Relaxed structures: R-3m Bi2Se3(0001) on Fm-3m LiI(100)

6 cells of Bi2Se3(0001) on 5 of LiI(100), with [1-210] along [011]; the film is strained by +1.8% and −2.1% in the plane and +0.3% along its normal. The learned potential PET-MAD placed the film on the substrate, for up to three pairs of terminations. DFT then relaxed up to 6 Å on each side of the interface, with the rest of the substrate held and the rest of the film rigid, and the same atoms of each slab alone.

The interface (36 Bi, 35 I, 35 Li and 54 Se atoms), relaxed in r2SCAN+rVV10:
160
Lattice="4.2215 0 0 0 21.1076 0 0 0 61.44" pbc="T T F"
I 2.116 2.107 6.865
I 2.116 6.328 6.865
I 2.116 10.55 6.865
I 2.116 14.771 6.865
I 2.116 18.993 6.865
Li 0.005 0.001 7.131
Li 0.005 4.223 7.131
Li 0.005 8.444 7.131
Li 0.005 12.666 7.131
Li 0.005 16.887 7.131
Li 2.124 2.118 9.794
Li 2.124 6.339 9.794
Li 2.124 10.561 9.794
Li 2.124 14.782 9.794
Li 2.124 19.004 9.794
I 0.003 4.219 9.925
I 0.003 8.441 9.925
I 0.003 12.662 9.925
I 0.003 16.884 9.925
I 0.003 21.105 9.925
Li 0 0 12.844
I 2.111 2.111 12.844
Li 0 4.221 12.844
I 2.111 6.332 12.844
Li 0 8.443 12.844
I 2.111 10.554 12.844
Li 0 12.665 12.844
I 2.111 14.775 12.844
Li 0 16.886 12.844
I 2.111 18.997 12.844
I 0 0 15.829
Li 2.111 2.111 15.829
I 0 4.221 15.829
Li 2.111 6.332 15.829
I 0 8.443 15.829
Li 2.111 10.554 15.829
I 0 12.665 15.829
Li 2.111 14.775 15.829
I 0 16.886 15.829
Li 2.111 18.997 15.829
Li 0 0 18.814
I 2.111 2.111 18.814
Li 0 4.221 18.814
I 2.111 6.332 18.814
Li 0 8.443 18.814
I 2.111 10.554 18.814
Li 0 12.665 18.814
I 2.111 14.775 18.814
Li 0 16.886 18.814
I 2.111 18.997 18.814
I 0.011 4.209 21.743
I 0.011 8.453 21.742
Li 2.093 2.092 21.836
Li 2.136 6.326 21.824
Li 2.092 10.566 21.82
I 4.199 12.677 21.752
Li 2.115 14.788 21.83
I 0.019 16.886 21.758
Li 2.12 18.987 21.833
I 4.203 21.093 21.756
Li 0.009 4.207 24.557
Li 4.166 8.509 24.555
Li 4.209 12.716 24.58
Li 4.22 16.886 24.604
Li 0.007 21.065 24.59
I 2.262 6.333 24.737
I 1.99 2.077 24.776
I 1.989 10.592 24.768
I 2.138 14.797 24.786
I 2.161 18.971 24.79
Se 1.113 13.283 28.13
Se 3.277 16.846 28.105
Se 1.109 20.415 28.136
Se 3.286 2.824 28.178
Se 1.099 6.299 28.205
Se 3.28 9.769 28.171
Bi 3.254 0.428 29.705
Bi 1.14 3.935 29.745
Bi 1.138 10.941 29.71
Bi 3.255 14.469 29.671
Bi 1.133 18.01 29.662
Bi 3.243 7.434 29.753
Se 3.264 12.1 31.63
Se 1.123 15.616 31.602
Se 3.265 19.125 31.611
Se 1.12 1.53 31.654
Se 3.267 5.051 31.679
Se 1.118 8.578 31.672
Bi 3.249 2.667 33.582
Bi 1.139 6.185 33.582
Bi 3.249 9.703 33.582
Bi 1.139 13.22 33.582
Bi 3.249 16.738 33.582
Bi 1.139 20.256 33.582
Se 3.248 0.299 35.145
Se 1.137 3.817 35.145
Se 3.248 7.335 35.145
Se 1.137 10.853 35.145
Se 3.248 14.371 35.145
Se 1.137 17.889 35.145
Se 1.143 1.542 37.906
Se 3.254 5.06 37.906
Se 1.143 8.578 37.906
Se 3.254 12.096 37.906
Se 1.143 15.614 37.906
Se 3.254 19.132 37.906
Bi 3.255 2.692 39.467
Bi 1.144 6.21 39.467
Bi 3.255 9.728 39.467
Bi 1.144 13.246 39.467
Bi 3.255 16.764 39.467
Bi 1.144 20.282 39.467
Se 3.252 0.333 41.406
Se 1.141 3.851 41.406
Se 3.252 7.369 41.406
Se 1.141 10.887 41.406
Se 3.252 14.405 41.406
Se 1.141 17.923 41.406
Bi 1.139 1.494 43.349
Bi 3.249 5.012 43.349
Bi 1.139 8.53 43.349
Bi 3.249 12.048 43.349
Bi 1.139 15.566 43.349
Bi 3.249 19.084 43.349
Se 3.248 2.645 44.912
Se 1.137 6.163 44.912
Se 3.248 9.681 44.912
Se 1.137 13.198 44.912
Se 3.248 16.716 44.912
Se 1.137 20.234 44.912
Se 3.254 0.37 47.673
Se 1.143 3.888 47.673
Se 3.254 7.406 47.673
Se 1.143 10.924 47.673
Se 3.254 14.442 47.673
Se 1.143 17.959 47.673
Bi 1.144 1.52 49.234
Bi 3.255 5.037 49.234
Bi 1.144 8.555 49.234
Bi 3.255 12.073 49.234
Bi 1.144 15.591 49.234
Bi 3.255 19.109 49.234
Se 3.256 2.653 51.152
Se 1.145 6.171 51.152
Se 3.256 9.689 51.152
Se 1.145 13.207 51.152
Se 3.256 16.724 51.152
Se 1.145 20.242 51.152
Bi 3.252 0.271 53.093
Bi 1.141 3.789 53.093
Bi 3.252 7.307 53.093
Bi 1.141 10.825 53.093
Bi 3.252 14.343 53.093
Bi 1.141 17.861 53.093
Se 1.142 1.417 54.636
Se 3.253 4.935 54.636
Se 1.142 8.453 54.636
Se 3.253 11.971 54.636
Se 1.142 15.489 54.636
Se 3.253 19.007 54.636

The strained slab of R-3m Bi2Se3(0001) alone (36 Bi and 54 Se atoms), relaxed in r2SCAN+rVV10:
90
Lattice="4.2215 0 0 0 21.1076 0 0 0 40.32" pbc="T T F"
Se 3.249 2.78 6.933
Se 1.139 6.299 6.932
Se 3.251 9.817 6.93
Se 1.141 13.333 6.931
Se 3.25 16.852 6.931
Se 1.138 20.372 6.932
Bi 3.247 0.409 8.474
Bi 1.135 3.927 8.475
Bi 3.247 7.445 8.474
Bi 1.139 10.961 8.473
Bi 3.249 14.48 8.472
Bi 1.137 17.998 8.473
Se 1.136 1.539 10.412
Se 3.246 5.057 10.413
Se 1.136 8.576 10.412
Se 3.248 12.093 10.411
Se 1.136 15.611 10.412
Se 3.247 19.129 10.413
Bi 3.243 2.664 12.335
Bi 1.133 6.182 12.335
Bi 3.243 9.7 12.335
Bi 1.133 13.218 12.335
Bi 3.243 16.736 12.335
Bi 1.133 20.254 12.335
Se 3.242 0.297 13.898
Se 1.132 3.815 13.898
Se 3.242 7.333 13.898
Se 1.132 10.851 13.898
Se 3.242 14.369 13.898
Se 1.132 17.887 13.898
Se 1.137 1.54 16.659
Se 3.248 5.058 16.659
Se 1.137 8.576 16.659
Se 3.248 12.094 16.659
Se 1.137 15.612 16.659
Se 3.248 19.13 16.659
Bi 3.249 2.69 18.22
Bi 1.138 6.208 18.22
Bi 3.249 9.726 18.22
Bi 1.138 13.244 18.22
Bi 3.249 16.762 18.22
Bi 1.138 20.279 18.22
Se 3.246 0.331 20.159
Se 1.135 3.849 20.159
Se 3.246 7.367 20.159
Se 1.135 10.885 20.159
Se 3.246 14.402 20.159
Se 1.135 17.92 20.159
Bi 1.133 1.492 22.102
Bi 3.243 5.01 22.102
Bi 1.133 8.528 22.102
Bi 3.243 12.046 22.102
Bi 1.133 15.563 22.102
Bi 3.243 19.081 22.102
Se 3.242 2.642 23.666
Se 1.132 6.16 23.666
Se 3.242 9.678 23.666
Se 1.132 13.196 23.666
Se 3.242 16.714 23.666
Se 1.132 20.232 23.666
Se 3.248 0.368 26.427
Se 1.137 3.885 26.427
Se 3.248 7.403 26.427
Se 1.137 10.921 26.427
Se 3.248 14.439 26.427
Se 1.137 17.957 26.427
Bi 1.138 1.517 27.987
Bi 3.249 5.035 27.987
Bi 1.138 8.553 27.987
Bi 3.249 12.071 27.987
Bi 1.138 15.589 27.987
Bi 3.249 19.107 27.987
Se 3.25 2.651 29.906
Se 1.14 6.168 29.906
Se 3.25 9.686 29.906
Se 1.14 13.204 29.906
Se 3.25 16.722 29.906
Se 1.14 20.24 29.906
Bi 3.246 0.269 31.847
Bi 1.135 3.787 31.847
Bi 3.246 7.305 31.847
Bi 1.135 10.823 31.847
Bi 3.246 14.341 31.847
Bi 1.135 17.859 31.847
Se 1.136 1.415 33.39
Se 3.247 4.933 33.39
Se 1.136 8.451 33.39
Se 3.247 11.969 33.39
Se 1.136 15.487 33.39
Se 3.247 19.005 33.39
